Relaxed structures: HfCo6Zn5

The outermost plane of Zn on both faces of a (010) film of HfCo6Zn5 was replaced by Li, In or Hg. The film has 24 atoms in its cell. They relaxed, at the in-plane lattice that an earlier step gave it.

A (010) film of HfCo6Zn5, about 12 Å thick ({110} on the underlying cubic axes), relaxed in PBEsol:
24
Lattice="5.7603 0 0 0 4.0596 0 0 0 23.2341" pbc="T T F"
Zn 0 0 6.448
Zn 2.88 0 6.415
Co 1.516 2.03 6.652
Co 4.245 2.03 6.652
Co 1.523 0 8.49
Co 4.237 0 8.49
Hf 0 2.03 8.589
Zn 2.88 2.03 8.686
Zn 2.88 0 10.53
Zn 0 0 10.551
Co 1.462 2.03 10.718
Co 4.298 2.03 10.718
Co 1.462 0 12.516
Co 4.298 0 12.516
Zn 0 2.03 12.684
Zn 2.88 2.03 12.704
Zn 2.88 0 14.548
Hf 0 0 14.645
Co 1.523 2.03 14.744
Co 4.237 2.03 14.744
Co 1.516 0 16.583
Co 4.245 0 16.583
Zn 0 2.03 16.786
Zn 2.88 2.03 16.819

A (010) film of HfCo6Zn5, about 12 Å thick ({110} on the underlying cubic axes), with Li for the outermost Zn, spin-polarized, relaxed in PBEsol:
24
Lattice="5.7603 0 0 0 4.0596 0 0 0 23.4025" pbc="T T F"
Li 2.88 0 5.596
Li 0 0 6.107
Co 1.756 2.03 6.865
Co 4.004 2.03 6.865
Co 1.695 0 8.059
Co 4.065 0 8.059
Hf 0 2.03 8.631
Zn 2.88 2.03 9.016
Zn 0 0 10.482
Zn 2.88 0 10.53
Co 1.373 2.03 10.896
Co 4.387 2.03 10.896
Co 1.373 0 12.507
Co 4.387 0 12.507
Zn 0 2.03 12.921
Zn 2.88 2.03 12.873
Zn 2.88 0 14.387
Hf 0 0 14.771
Co 1.695 2.03 15.344
Co 4.065 2.03 15.344
Co 1.756 0 16.538
Co 4.004 0 16.538
Li 0 2.03 17.296
Li 2.88 2.03 17.806

A (010) film of HfCo6Zn5, about 12 Å thick ({110} on the underlying cubic axes), with In for the outermost Zn, spin-polarized, relaxed in PBEsol:
24
Lattice="5.7603 0 0 0 4.0596 0 0 0 23.4025" pbc="T T F"
In 2.88 0 5.982
In 0 0 6.228
Co 1.553 2.03 6.723
Co 4.207 2.03 6.723
Co 1.543 0 8.554
Co 4.217 0 8.554
Hf 0 2.03 8.676
Zn 2.88 2.03 8.786
Zn 0 0 10.613
Zn 2.88 0 10.605
Co 1.456 2.03 10.816
Co 4.305 2.03 10.816
Co 1.456 0 12.587
Co 4.305 0 12.587
Zn 0 2.03 12.79
Zn 2.88 2.03 12.797
Zn 2.88 0 14.616
Hf 0 0 14.727
Co 1.543 2.03 14.849
Co 4.217 2.03 14.849
Co 1.553 0 16.679
Co 4.207 0 16.679
In 0 2.03 17.175
In 2.88 2.03 17.42

A (010) film of HfCo6Zn5, about 12 Å thick ({110} on the underlying cubic axes), with Hg for the outermost Zn, spin-polarized, relaxed in PBEsol:
24
Lattice="5.7603 0 0 0 4.0596 0 0 0 23.4025" pbc="T T F"
Hg 2.88 0 5.514
Hg 0 0 6.197
Co 1.736 2.03 6.796
Co 4.025 2.03 6.796
Co 1.641 0 8.379
Co 4.12 0 8.379
Hf 0 2.03 8.644
Zn 2.88 2.03 8.952
Zn 0 0 10.525
Zn 2.88 0 10.602
Co 1.386 2.03 10.85
Co 4.374 2.03 10.85
Co 1.386 0 12.553
Co 4.374 0 12.553
Zn 2.88 2.03 12.8
Zn 0 2.03 12.878
Zn 2.88 0 14.451
Hf 0 0 14.758
Co 1.641 2.03 15.023
Co 4.12 2.03 15.023
Co 1.736 0 16.606
Co 4.025 0 16.606
Hg 0 2.03 17.205
Hg 2.88 2.03 17.888
